Relaxed structures from a DFT study of As substituting for Si at the Σ7 (321)[-111] symmetric tilt grain boundary in diamond-cubic Si

They can include metastable forms and reference structures, such as a clean host or a free molecule. Learned potentials proposed many of the starting structures, and made any amorphous part.

A periodic cell (AsSi251, charge +1), relaxed in r2SCAN:
252
Lattice="12.5729 -5.8805 0 3.1432 11.7609 0 0 0 30.6674" pbc="T T T"
Si 6.675 -1.772 0.157
Si 3.532 4.109 0.158
Si 12.962 4.109 0.156
Si 5.877 0.253 0.954
Si 2.735 6.135 0.955
Si 12.163 6.133 0.954
Si 3.556 0.429 1.091
Si 12.986 0.429 1.092
Si 9.842 6.309 1.091
Si 13.009 -3.333 1.234
Si 9.866 2.548 1.233
Si 6.723 8.428 1.234
Si 2.772 2.526 1.686
Si 12.202 2.526 1.685
Si 9.059 8.406 1.686
Si 9.79 -1.374 2.039
Si 6.646 4.507 2.039
Si 3.503 10.388 2.039
Si 12.122 -1.38 2.208
Si 8.978 4.5 2.208
Si 5.835 10.381 2.208
Si 12.252 -5.076 2.732
Si 9.109 0.804 2.732
Si 5.966 6.685 2.733
Si 6.784 0.823 2.989
Si 3.641 6.705 2.991
Si 13.07 6.703 2.989
Si 9.042 -2.964 3.616
Si 5.899 2.917 3.615
Si 2.756 8.799 3.617
Si 6.695 -2.932 3.809
Si 3.552 2.95 3.809
Si 12.982 2.95 3.808
Si 3.554 -0.884 4.368
Si 12.984 -0.885 4.369
Si 5.924 -0.824 4.44
Si 9.84 4.996 4.369
Si 2.781 5.057 4.442
Si 12.21 5.057 4.441
Si 0.432 1.224 4.996
Si 9.861 1.223 4.995
Si 6.718 7.104 4.996
Si 2.771 1.206 5.152
Si 12.2 1.207 5.15
Si 9.058 7.087 5.153
Si 12.216 -2.574 5.802
Si 9.856 -2.53 5.784
Si 9.073 3.306 5.801
Si 6.713 3.351 5.784
Si 3.571 9.235 5.786
Si 5.931 9.188 5.801
Si 9.067 -0.437 6.51
Si 5.924 5.443 6.51
Si 15.353 5.448 6.515
Si 6.708 -0.413 6.599
Si 3.566 5.47 6.6
Si 12.995 5.469 6.6
Si 9.062 -4.183 7.271
Si 3.563 1.644 7.323
Si 12.993 1.646 7.321
Si 5.918 1.697 7.27
Si 9.849 7.524 7.325
Si 2.775 7.58 7.27
Si 5.926 -2.115 8.021
Si 13.002 -2.147 7.987
Si 9.857 3.732 7.986
Si 2.783 3.766 8.02
Si 12.21 3.766 8.019
Si 6.715 9.613 7.987
Si 12.213 -0.061 8.744
Si 0.423 -0.035 8.729
Si 9.852 -0.042 8.722
Si 6.709 5.839 8.723
Si 2.784 -0.061 8.75
Si 9.07 5.818 8.751
Si 9.848 -3.757 9.443
Si 12.206 -3.819 9.434
Si 6.705 2.122 9.44
Si 9.063 2.052 9.425
Si 5.922 7.934 9.425
Si 3.564 8.01 9.439
Si 6.704 -1.681 10.202
Si 9.054 -1.685 10.246
Si 3.564 4.2 10.2
Si 5.914 4.194 10.247
Si 12.991 4.203 10.197
Si 2.767 10.08 10.25
Si 3.582 0.356 10.927
Si 13.016 0.365 10.917
Si 5.94 0.46 10.898
Si 9.868 6.235 10.929
Si 2.801 6.343 10.892
Si 12.225 6.34 10.898
Si 12.985 -3.415 11.612
Si 2.783 2.46 11.58
Si 9.836 2.452 11.598
Si 12.206 2.461 11.571
Si 6.698 8.339 11.597
Si 9.067 8.339 11.579
Si 12.151 -1.321 12.339
Si 9.021 4.532 12.345
Si 5.878 10.418 12.344
Si 9.825 -1.28 12.483
Si 6.695 4.607 12.477
Si 3.553 10.498 12.48
Si 6.727 0.918 13.079
Si 3.604 6.816 13.064
Si 13.015 6.795 13.079
Si 12.23 -5.019 13.175
Si 9.084 0.849 13.162
Si 5.96 6.736 13.166
Si 6.845 -3.006 13.68
Si 3.717 2.861 13.68
Si 13.155 2.874 13.66
Si 9.127 -2.917 14.056
Si 5.999 2.973 14.056
Si 2.859 8.858 14.056
Si 5.906 -0.95 14.18
Si 2.802 4.936 14.156
Si 12.198 4.922 14.184
Si 13.12 -1.679 14.413
Si 3.635 -1.662 14.455
Si 9.925 4.215 14.459
Si 13.011 -3.968 15.178
Si 9.839 1.903 15.167
Si 6.726 7.795 15.164
Si 2.751 1.763 15.487
Si 12.146 1.843 15.481
Si 9.036 7.647 15.487
Si 3.544 -0.264 16.288
As 12.97 -0.238 16.286
Si 9.832 5.62 16.288
Si 5.866 -0.434 16.422
Si 2.782 5.441 16.397
Si 12.155 5.451 16.424
Si 8.983 -2.557 16.562
Si 5.847 3.337 16.564
Si 2.705 9.218 16.562
Si 6.646 -2.531 17.02
Si 3.504 3.331 17.031
Si 12.949 3.367 17.044
Si 12.2 -4.509 17.38
Si 9.054 1.376 17.381
Si 5.917 7.245 17.368
Si 6.719 1.376 17.546
Si 9.87 -4.503 17.55
Si 3.577 7.266 17.551
Si 9.73 -0.809 18.059
Si 6.599 5.072 18.073
Si 3.459 10.955 18.075
Si 2.641 -0.826 18.326
Si 8.926 5.058 18.325
Si 12.053 -0.832 18.378
Si 12.962 -2.931 18.958
Si 9.804 2.964 18.958
Si 6.66 8.838 18.952
Si 9.01 8.807 19.143
Si 2.733 2.929 19.16
Si 12.15 2.936 19.157
Si 5.869 0.884 19.71
Si 2.73 6.761 19.715
Si 12.152 6.764 19.711
Si 3.5 0.817 19.784
Si 12.935 0.837 19.794
Si 9.783 6.703 19.782
Si 8.994 -1.226 20.337
Si 5.852 4.656 20.338
Si 15.276 4.658 20.337
Si 6.65 -1.21 20.486
Si 3.514 4.672 20.501
Si 12.938 4.677 20.5
Si 9.777 -3.309 21.145
Si 12.137 -3.347 21.131
Si 8.995 2.53 21.128
Si 6.635 2.572 21.145
Si 5.855 8.408 21.124
Si 3.495 8.456 21.144
Si 0.358 0.437 21.851
Si 2.716 0.412 21.943
Si 9.782 0.437 21.854
Si 12.14 0.408 21.948
Si 6.643 6.317 21.855
Si 9.002 6.292 21.942
Si 12.937 -1.698 22.618
Si 9.791 4.183 22.615
Si 6.651 10.062 22.611
Si 5.865 -1.644 22.663
Si 2.719 4.236 22.671
Si 12.146 4.237 22.669
Si 8.996 -3.732 23.332
Si 5.854 2.148 23.331
Si 2.71 8.028 23.329
Si 3.5 2.114 23.366
Si 12.929 2.116 23.363
Si 9.785 7.995 23.363
Si 9.001 0.041 24.068
Si 6.64 0.06 24.092
Si 3.499 5.943 24.095
Si 5.859 5.922 24.067
Si 12.928 5.942 24.094
Si 15.288 5.924 24.065
Si 9.79 -2.053 24.77
Si 12.149 -2.124 24.787
Si 6.647 3.827 24.77
Si 9.005 3.756 24.785
Si 5.865 9.637 24.782
Si 3.506 9.709 24.767
Si 2.721 1.679 25.545
Si 12.15 1.679 25.543
Si 9.008 7.561 25.544
Si 12.945 -4.196 25.59
Si 9.801 1.685 25.59
Si 6.659 7.566 25.59
Si 3.485 -0.461 26.242
Si 12.915 -0.46 26.243
Si 9.771 5.42 26.242
Si 5.843 -0.359 26.27
Si 2.7 5.523 26.271
Si 12.129 5.523 26.271
Si 6.646 -2.46 26.922
Si 9.016 -2.458 26.943
Si 3.503 3.421 26.923
Si 5.873 3.423 26.943
Si 12.933 3.42 26.921
Si 2.731 9.304 26.94
Si 9.838 -4.538 27.684
Si 6.694 1.342 27.683
Si 3.552 7.224 27.683
Si 12.163 -4.611 27.82
Si 9.019 1.269 27.82
Si 5.877 7.15 27.82
Si 2.693 -0.923 28.421
Si 12.123 -0.923 28.422
Si 8.98 4.958 28.421
Si 9.765 -0.856 28.51
Si 6.622 5.025 28.51
Si 3.479 10.905 28.509
Si 2.574 3.002 29.02
Si 12.004 3.001 29.018
Si 8.861 8.882 29.02
Si 12.864 -2.976 29.393
Si 9.721 2.905 29.392
Si 6.578 8.786 29.393
Si 3.519 0.947 29.515
Si 12.95 0.946 29.516
Si 9.806 6.827 29.516
Si 5.79 1.658 29.794
Si 2.647 7.539 29.794
Si 12.076 7.538 29.794
Si 8.984 -1.919 30.502
Si 5.841 3.962 30.502
Si 2.697 9.842 30.501
